Relaxed structures: amorphous Ge26Sn10Se64

A learned potential made each cell by melting and quenching, and DFT then relaxed it at 0 K.

A cell of the glass, with its volume free (26 Ge, 64 Se and 10 Sn atoms), relaxed in r2SCAN+rVV10:
100
Lattice="14.3783 0 0 0 14.3783 0 0 0 14.3783" pbc="T T T"
Se 11.588 6.79 0.039
Ge 6.647 6.915 0.152
Sn 7.826 2.556 0.792
Ge 1.289 11.032 0.841
Se 6.788 12.277 0.789
Se 7.511 8.977 0.935
Se 3.1 3.612 1.121
Se 9.524 4.417 1.107
Se 10.546 11.186 1.188
Se 0.388 8.889 1.429
Se 0.783 1.431 1.505
Ge 13.185 2.985 1.483
Se 13.987 5.212 1.627
Ge 4.26 5.638 1.558
Ge 14.182 13.55 1.79
Se 3.939 14.297 1.817
Se 6.567 5.268 1.882
Sn 8.873 13.282 2.187
Ge 5.23 12.417 2.561
Se 12.009 13.797 2.591
Ge 1.609 4.601 2.728
Se 10.247 7.503 3.016
Se 1.303 12.186 2.997
Ge 6.722 9.352 3.137
Ge 10.335 9.891 3.162
Se 4.506 10.254 3.215
Se 7.335 2.005 3.264
Se 2.938 6.422 3.389
Ge 5.215 0.959 3.532
Se 12.105 3.03 3.62
Sn 14.165 9.148 3.94
Sn 1.445 2.255 4.055
Se 8.349 10.802 4.206
Ge 12.431 0.815 4.454
Se 5.984 13.348 4.637
Se 6.475 7.602 4.692
Se 12.064 10.409 4.717
Ge 8.791 7.114 4.873
Se 3.849 2.223 4.976
Se 14.323 6.72 4.963
Se 8.768 4.76 5.236
Se 0.172 0.555 5.475
Se 1.429 10.003 5.729
Se 10.954 14.008 5.892
Ge 1.366 7.767 6.55
Se 8.124 1.609 6.872
Se 3.591 6.973 6.932
Se 9.523 8.161 6.875
Se 11.861 3.109 6.972
Se 11.479 6.88 6.968
Ge 10.275 4.854 7.068
Se 4.913 10.584 7.103
Se 5.408 3.859 7.417
Ge 10.377 1.289 7.483
Se 2.511 13.377 7.457
Se 1.586 3.731 7.926
Sn 5.184 13.142 7.907
Se 13.02 11.697 8.39
Ge 7.299 3.035 8.583
Se 8.758 11.787 8.643
Se 0.549 7.401 8.765
Ge 3.667 3.565 9.044
Se 8.97 4.74 9.109
Ge 2.912 7.076 9.207
Sn 1.083 10.707 9.244
Ge 5.21 9.957 9.317
Ge 1.969 0.079 9.422
Se 14.067 0.775 9.364
Se 6.968 8.344 9.413
Se 10.712 0.697 9.71
Ge 0.267 2.988 9.835
Ge 8.616 9.913 10.048
Se 12.66 4.25 10.206
Se 10.755 8.842 10.161
Se 3.716 1.507 10.291
Ge 12.298 10.777 10.367
Se 3.903 5.405 10.547
Se 3.471 8.919 10.596
Se 5.38 11.999 10.588
Se 6.955 2.416 10.793
Sn 8.854 13.114 10.943
Sn 9.665 2.82 11.229
Se 1.584 12.873 11.172
Se 14.094 9.857 11.548
Se 11.302 12.286 11.937
Se 1.271 3.355 11.976
Se 8.035 10.565 12.27
Ge 13.524 4.341 12.43
Ge 3.699 12.797 12.447
Se 7.886 6.52 12.605
Se 13.25 6.705 12.766
Sn 6.647 14.305 13.015
Sn 10.533 9.789 13.088
Ge 9.961 5.295 13.214
Se 12.235 2.711 13.709
Se 5.751 2.37 13.803
Se 3.265 10.779 13.972
Se 9.17 0.545 14.148
Se 4.309 7.105 14.089
Se 14.111 12.465 14.104

A cell of the glass, with its volume free (26 Ge, 64 Se and 10 Sn atoms), relaxed in r2SCAN+rVV10:
100
Lattice="14.4244 0 0 0 14.4244 0 0 0 14.4244" pbc="T T T"
Se 13.721 0.322 0.153
Sn 0.051 6.876 0.229
Se 2.481 8.125 0.492
Se 9.379 9.146 0.506
Se 7.637 12.851 0.585
Se 6.002 6.22 0.712
Se 5.333 2.376 0.881
Ge 3.601 6.104 0.862
Ge 11.53 9.84 1.312
Sn 8.586 1.432 1.355
Se 11.389 12.223 1.656
Se 14.243 3.365 2.025
Se 2.359 0.591 2.094
Ge 0.267 13.869 2.119
Se 5.826 9.697 2.19
Se 0.689 11.631 2.498
Ge 8.243 9.513 2.553
Se 10.974 1.495 2.724
Se 11.177 5.456 2.713
Sn 6.398 12.565 3.016
Sn 5.152 3.692 3.071
Se 3.218 5.314 3.085
Sn 3.13 12.558 3.225
Ge 13.354 4.947 3.467
Se 0.232 6.95 3.7
Se 8.391 7.459 3.728
Se 11.854 9.382 3.659
Se 8.826 11.429 3.776
Sn 1.289 2.327 4.027
Se 7.514 3.967 4.072
Ge 10.751 7.346 4.056
Se 13.697 0.311 4.19
Ge 5.111 9.327 4.482
Se 7.832 0.267 4.596
Se 2.762 8.976 4.563
Se 4.431 1.925 4.783
Ge 10.064 1.177 4.858
Ge 6.673 2.133 5.453
Se 5.835 7.36 5.646
Ge 0.47 13.291 5.749
Se 2.766 13.415 5.748
Se 13.443 4.283 5.794
Se 14.045 11.087 5.848
Se 5.577 11.165 5.822
Se 11.128 13.686 5.866
Ge 0.453 6.162 5.95
Se 10.405 3.05 6.211
Ge 3.579 7.608 6.368
Se 2.628 5.441 6.528
Se 10.452 7.157 6.463
Sn 8.074 10.32 6.475
Sn 8.293 4.611 7.024
Se 14.228 7.833 7.553
Se 7.815 12.796 7.632
Se 6.847 2.412 7.735
Se 14.149 14.048 7.93
Ge 13.414 11.726 8.044
Ge 10.082 13.292 7.955
Ge 12.164 6.818 8.102
Se 3.289 8.781 8.401
Se 11.167 11.262 8.593
Se 12.694 4.649 8.932
Se 5.593 5.647 8.915
Se 7.229 9.04 9.21
Ge 1.966 0.15 9.381
Ge 5.197 7.93 9.527
Se 10.341 0.479 9.678
Se 0.199 10.565 9.692
Se 3.374 12.575 9.723
Se 9.114 4.186 9.876
Se 11.078 7.905 9.926
Se 2.203 4.155 10.015
Sn 6.612 11.656 9.982
Ge 7.084 5.177 10.757
Ge 13.473 5.183 11.144
Ge 10.123 6.033 11.069
Se 0.514 3.309 11.41
Se 8.946 11.461 11.373
Se 0.538 14.346 11.362
Ge 0.024 12.064 11.544
Ge 9.2 13.769 11.469
Se 6.968 0.198 11.588
Se 0.327 7.159 11.695
Sn 2.719 5.978 11.768
Se 4.442 7.895 11.807
Se 5.619 3.836 11.994
Se 8.131 6.855 12.079
Se 12.18 11.85 12.145
Ge 3.355 12.245 12.068
Se 11.646 5.085 12.658
Se 5.329 11.018 12.702
Se 1.554 11.016 13.006
Se 10.342 0.454 13.334
Ge 6.068 13.233 13.331
Se 3.867 14.165 13.411
Se 2.55 4.52 13.881
Ge 11.968 13.249 14.036
Ge 6.567 4.092 14.18
Se 13.177 9.229 14.222
Se 8.851 3.836 14.364

A cell of the glass, with its volume free (26 Ge, 64 Se and 10 Sn atoms), relaxed in r2SCAN+rVV10:
100
Lattice="14.5048 0 0 0 14.5048 0 0 0 14.5048" pbc="T T T"
Sn 9.95 8.415 0.105
Se 1.034 6.071 0.177
Ge 10.379 13.368 0.248
Se 12.119 11.736 0.313
Ge 3.331 6.758 0.405
Ge 13.41 0.803 0.63
Se 4.958 11.954 0.784
Se 11.128 0.833 1.338
Se 4.472 4.945 1.4
Se 8.428 12.686 1.388
Se 6.063 1.322 1.481
Se 14.3 2.872 1.491
Ge 4.38 14.16 1.477
Se 13.542 9.035 1.912
Se 2.922 8.502 1.993
Se 0.181 13.831 1.985
Ge 0.778 7.435 2.104
Se 10.58 6.328 2.702
Se 7.13 8.343 2.678
Se 7.675 4.303 3.09
Sn 5.891 6.156 3.124
Ge 0.518 1.368 3.166
Ge 12.036 8.055 3.487
Se 3.585 13.509 3.594
Se 0.192 5.934 3.894
Ge 9.048 7.664 3.956
Se 7.695 0.616 4.118
Se 10.411 9.589 4.281
Ge 2.706 1.054 4.361
Se 4.291 2.767 4.57
Se 11.159 13.452 4.863
Se 2.25 9.293 5.005
Se 0.112 12.214 4.957
Se 13.524 1.665 5.057
Se 4.364 6.208 5.196
Ge 8.446 4.438 5.309
Se 13.431 7.332 5.279
Se 10.583 3.343 5.416
Sn 9.734 0.938 5.602
Ge 6.142 1.596 5.634
Se 6.275 9.708 5.891
Ge 4.256 8.446 6.003
Se 8.543 6.674 6.072
Ge 14.369 14.214 6.221
Ge 1.418 10.915 6.532
Se 2.076 0.654 6.658
Sn 7.397 12.612 6.728
Sn 0.948 3.393 6.905
Se 7.032 3.398 6.891
Se 5.496 14.471 7.122
Ge 11.15 12.83 7.211
Se 3.256 11.953 7.584
Se 10.535 10.786 7.895
Se 9.37 14.383 7.944
Se 13.175 13.814 8.184
Ge 6.18 9.585 8.322
Sn 3.876 4.878 8.358
Se 4.101 8.265 8.358
Se 13.467 5.373 8.505
Se 0.329 10.028 8.461
Se 6.138 11.845 9.081
Se 0.535 2.091 9.231
Se 4.212 2.258 9.469
Se 7.887 8.577 9.495
Ge 2.087 11.233 9.53
Se 11.352 2.058 9.574
Se 6.065 5.531 9.711
Ge 13.192 3.454 9.917
Se 7.846 1.964 10.126
Se 9.825 5.552 10.543
Se 1.684 13.466 10.468
Ge 6.007 3.364 10.584
Sn 8.6 10.976 10.561
Se 2.598 5.489 10.743
Sn 0.139 6.187 10.736
Ge 9.719 3.245 10.873
Se 13.1 11.783 10.968
Se 3.494 10.111 11.065
Sn 2.258 2.878 11.367
Se 14.464 8.513 11.496
Se 10.527 9.359 11.95
Se 13.597 4.251 12.099
Ge 0.121 13.016 12.269
Se 9.918 13.315 12.402
Se 6.705 14.361 12.543
Ge 11.415 11.416 12.563
Sn 3.661 12.555 12.583
Se 13.672 0.667 12.781
Se 6.917 10.485 12.768
Se 5.413 3.635 12.89
Ge 2.078 9.035 12.923
Ge 9.962 5.516 12.988
Se 4.238 7.565 12.967
Se 9.983 3.105 13.202
Ge 5.366 1.42 13.727
Se 8.112 6.592 13.88
Se 11.828 6.565 13.893
Se 1.302 11.82 13.879
Ge 6.974 12.418 14.008
Se 3.077 0.685 14.206

A cell of the glass, with its volume free (26 Ge, 64 Se and 10 Sn atoms), relaxed in r2SCAN+rVV10:
100
Lattice="14.4337 0 0 0 14.4337 0 0 0 14.4337" pbc="T T T"
Se 8.146 5.426 0.326
Ge 7.605 0.303 0.504
Se 2.844 3.616 0.602
Ge 0.963 10.657 0.758
Ge 7.047 7.416 1.045
Ge 11.926 11.249 1.041
Se 4.041 14.235 1.42
Se 4.965 6.296 1.534
Ge 13.317 3.102 1.689
Se 14.397 5.296 1.707
Se 1.3 8.583 1.696
Ge 14.275 13.942 1.664
Se 11.986 13.5 1.948
Sn 11.771 6.275 2.52
Se 5.411 10.462 2.489
Se 1.161 12.238 2.614
Se 11.323 3.518 2.731
Se 8.625 7.996 2.678
Se 12.042 9.563 2.664
Ge 7.62 0.843 3.014
Se 0.169 1.495 3.045
Sn 3.055 2.355 3.022
Se 6.522 3.015 3.042
Sn 7.681 10.14 3.694
Sn 0.067 9.562 3.932
Se 9.758 0.942 4.035
Sn 4.241 6.233 3.975
Se 9.757 11.55 4.076
Se 2.174 4.719 4.172
Se 6.584 13.707 4.492
Se 13.667 7.045 4.658
Ge 4.61 9.998 4.676
Se 9.259 4.711 4.844
Se 3.028 8.257 4.986
Ge 7.116 3.777 5.232
Ge 8.884 13.48 5.186
Se 3.468 12.014 5.289
Se 5.75 5.596 5.943
Se 6.556 9.506 5.91
Sn 1.12 0.233 6.158
Se 3.803 1.776 6.196
Se 9.948 8.177 6.292
Ge 12.309 7.721 6.47
Se 13.029 13.61 6.475
Se 7.061 2.085 6.882
Ge 9.839 5.865 6.851
Se 10.966 2.426 6.997
Sn 2.711 4.08 6.956
Se 0.23 2.687 7.068
Se 13.253 9.733 7.391
Se 12.115 5.582 7.459
Se 9.406 13.31 7.512
Ge 3.877 11.963 7.611
Ge 11.416 0.21 7.77
Se 6.191 12.496 8.034
Se 3.375 9.682 8.12
Ge 8.935 2.753 8.167
Se 2.342 13.531 8.553
Se 8.498 5.101 8.655
Sn 4.31 1.117 8.763
Se 1.134 6.857 8.778
Ge 14.248 8.807 9.307
Ge 0.439 2.482 9.451
Sn 4.645 6.965 9.497
Se 6.831 8.898 9.685
Se 8.686 1.325 10.026
Se 2.654 3.024 10.003
Se 14.215 0.289 10.146
Ge 6.453 11.274 10.076
Se 11.855 0.505 10.153
Se 13.173 3.914 10.387
Ge 2.997 9.977 10.454
Ge 14.273 6 10.602
Se 0.715 10.639 10.562
Se 12.641 7.728 10.664
Se 8.551 12.033 10.918
Se 4.484 11.686 11.297
Ge 7.737 3.245 11.381
Se 6.079 5.76 11.521
Se 3.484 8.042 11.624
Se 9.448 7.705 11.729
Ge 7.11 7.824 11.866
Se 10.02 3.73 12.128
Se 3.586 0.275 12.174
Se 1.068 6.039 12.635
Ge 9.794 5.835 13.121
Ge 8.695 12.315 13.334
Se 9.648 0.027 13.736
Se 13.229 2.822 13.74
Ge 13.699 5.131 13.845
Se 6.404 9.034 13.809
Se 13.528 10.933 13.766
Se 6.746 2.299 13.873
Se 11.89 6.71 13.942
Se 2.884 11.07 13.857
Se 0.598 14.423 13.92
Ge 2.74 13.423 13.997
Sn 4.238 1.773 14.133
Se 9.873 10.563 14.431
Se 6.577 12.669 14.361

A cell of the glass, with its volume free (26 Ge, 64 Se and 10 Sn atoms), relaxed in r2SCAN+rVV10:
100
Lattice="14.4161 0 0 0 14.4161 0 0 0 14.4161" pbc="T T T"
Se 5.188 9.831 0.059
Se 10.177 2.562 0.478
Se 2.964 6.421 0.596
Se 7.463 7.427 0.622
Se 13.99 3.739 1.235
Se 9.004 13.639 1.248
Se 4.997 13.515 1.299
Se 5.89 3.781 1.494
Se 10.979 5.716 1.602
Se 0.995 13.739 1.634
Ge 1.209 11.382 1.824
Ge 4.884 11.271 1.934
Ge 9.374 7.39 2.051
Se 10.487 9.401 2.17
Ge 9.955 1.119 2.394
Sn 6.311 6.105 2.474
Sn 3.212 0.423 2.828
Se 13.633 10.536 2.813
Se 12.114 0.512 3.142
Se 2.94 10.588 3.149
Ge 0.705 4.22 3.257
Se 3.063 3.852 3.492
Se 0.69 6.574 3.696
Se 4.616 7.594 3.688
Se 6.441 10.736 3.653
Sn 9.331 11.203 3.8
Se 8.428 6.087 3.931
Se 8.253 1.71 3.95
Sn 6.446 13.475 4.219
Ge 2.924 6.053 4.323
Se 11.12 4.108 4.443
Ge 12.352 2.18 4.856
Se 0.248 2.686 5.002
Ge 13.843 11.436 5.033
Se 3.846 13.559 5.217
Se 0.112 13.713 5.214
Se 5.966 4.237 5.313
Se 12.649 7.96 5.543
Se 8.787 9.42 5.772
Se 11.687 11.654 6.005
Sn 9.44 2.847 6.064
Sn 6.935 6.68 6.274
Se 8.101 13.266 6.346
Se 1.138 10.466 6.385
Ge 1.921 12.731 6.402
Ge 11.008 9.389 6.475
Se 2.91 6.137 6.727
Se 11.394 1.347 6.849
Se 3.509 2.065 6.917
Ge 4.423 4.286 7.067
Se 9.135 5.283 7.388
Se 7.697 1.924 7.827
Ge 12.944 7.331 7.856
Se 12.85 4.974 7.998
Se 5.619 10.427 7.99
Ge 7.179 12.247 8.212
Se 14.406 1.898 8.706
Se 11.164 8.688 8.736
Se 2.294 13.239 8.707
Ge 2.295 1.203 8.783
Ge 7.673 4.035 8.832
Sn 0.939 5.214 8.817
Se 5.528 5.124 8.993
Se 0.498 7.838 9.011
Se 9.282 11.607 9.17
Se 6.188 13.948 9.586
Ge 5.547 10.147 10.353
Se 13.281 12.867 10.466
Ge 13.345 0.827 10.555
Se 11.111 1.639 10.558
Sn 10.741 5.891 10.627
Se 3.489 1.775 10.748
Se 8.671 4.098 10.956
Se 7.344 8.772 11.127
Se 3.499 9.25 11.16
Ge 8.77 10.67 11.275
Ge 5.808 12.41 11.304
Se 9.794 14.327 11.623
Se 1.401 4.992 11.772
Ge 1.912 2.733 12.21
Ge 11.601 12.632 12.198
Se 10.862 10.342 12.332
Se 5.414 4.983 12.385
Se 3.765 12.93 12.359
Se 12.037 4.479 12.572
Se 14.254 1.607 12.674
Se 9.901 7.498 12.725
Se 7.708 12.244 12.757
Se 6.828 1.591 13.132
Ge 3.471 10.672 13.1
Sn 0.63 13.29 13.236
Ge 7.506 4.054 13.421
Ge 11.618 6.391 13.843
Ge 8.893 0.846 13.895
Se 13.623 7.696 14.038
Se 1.246 10.367 14.005
Sn 0.654 5.622 14.214
Se 12.574 13.148 14.243
Se 3.002 2.473 14.293
Ge 4.235 4.533 14.308

A cell of the glass, with its volume free (26 Ge, 64 Se and 10 Sn atoms), relaxed in r2SCAN+rVV10:
100
Lattice="14.4062 0 0 0 14.4062 0 0 0 14.4062" pbc="T T T"
Ge 5.926 5.003 0.04
Ge 8.818 11.676 0.036
Se 8.059 6.019 0.25
Se 1.803 2.764 0.255
Se 9.779 13.891 0.346
Se 1.192 7.028 0.719
Sn 0.551 10.286 1.111
Se 6.501 1.257 1.415
Se 13.805 12.774 1.556
Ge 6.535 10.548 1.765
Se 5.457 8.464 1.951
Ge 8.611 0.712 2.145
Se 8.884 10.5 2.109
Se 12.649 4.881 2.217
Se 12.518 8.763 2.199
Se 5.365 4.878 2.336
Ge 7.035 6.646 2.318
Ge 1.244 1.753 2.354
Ge 13.884 6.863 2.39
Se 2.696 14.268 2.523
Se 13.326 1.411 2.689
Se 10.058 2.327 2.8
Se 5.214 12.023 3.106
Ge 0.9 12.809 3.369
Se 1.659 10.614 3.738
Ge 13.735 3.504 3.811
Se 1.694 3.444 3.952
Se 8.452 6.993 4.088
Se 8.55 13.694 4.295
Se 0.815 6.959 4.396
Sn 13.503 9.454 4.654
Se 11.933 11.569 4.739
Sn 9.954 4.756 4.811
Ge 6.673 12.193 4.913
Se 4.493 8.461 5.266
Se 7.85 10.153 5.3
Se 0.539 13.827 5.53
Se 7.642 2.839 5.617
Se 11.751 7.606 5.694
Se 11.338 1.009 5.758
Se 12.931 3.957 6.007
Ge 8.982 0.908 6.133
Ge 13.602 6.257 6.08
Ge 13.473 12.188 6.441
Ge 5.853 9.857 6.619
Se 6.311 6.062 6.717
Se 5.238 12.163 6.832
Se 2.979 7.675 6.883
Se 0.027 10.113 7.104
Sn 9.899 11.864 7.118
Se 3.284 3.625 7.297
Ge 7.732 4.344 7.549
Se 9.775 5.391 7.559
Ge 4.18 5.743 7.689
Ge 12.011 0.797 8.05
Se 8.234 14.054 7.967
Se 0.384 6.403 8.089
Se 14.221 1.63 8.34
Se 3.573 0.259 8.467
Se 12.312 12.838 8.485
Se 6.324 8.811 8.684
Se 9.868 10.084 9.139
Se 6.941 2.837 9.291
Se 10.784 2.158 9.478
Sn 4.023 2.632 9.671
Sn 13.885 8.529 9.794
Se 3.504 11.127 9.917
Sn 13.007 5.114 10.034
Se 3.845 5.898 10.068
Se 11.603 7.33 10.114
Ge 5.814 10.489 10.266
Ge 9.003 0.713 10.363
Ge 3.264 13.52 10.449
Ge 0.127 1.079 10.639
Se 7.105 12.416 10.686
Ge 9.367 11.49 10.908
Se 0.906 13.207 10.93
Se 7.703 6.165 11.14
Se 1.389 3.025 11.22
Se 10.649 13.425 11.238
Ge 7.43 3.84 11.455
Se 0.706 6.403 11.475
Ge 5.455 6.883 11.48
Se 5.795 9.145 12.228
Sn 2.616 9.52 12.309
Se 4.188 14.379 12.379
Se 12.999 1.139 12.494
Se 9.211 2.808 12.531
Se 14.007 9.789 12.748
Se 5.559 3.187 12.842
Se 9.803 10.202 12.867
Se 12.298 4.327 13.041
Ge 14.363 2.996 13.183
Sn 7.36 0.725 13.322
Ge 14.099 7.491 13.277
Se 4.256 6.387 13.487
Se 12.002 6.527 13.88
Sn 1.845 13.688 13.867
Se 6.457 11.757 14.1
Se 3.001 11.207 14.312
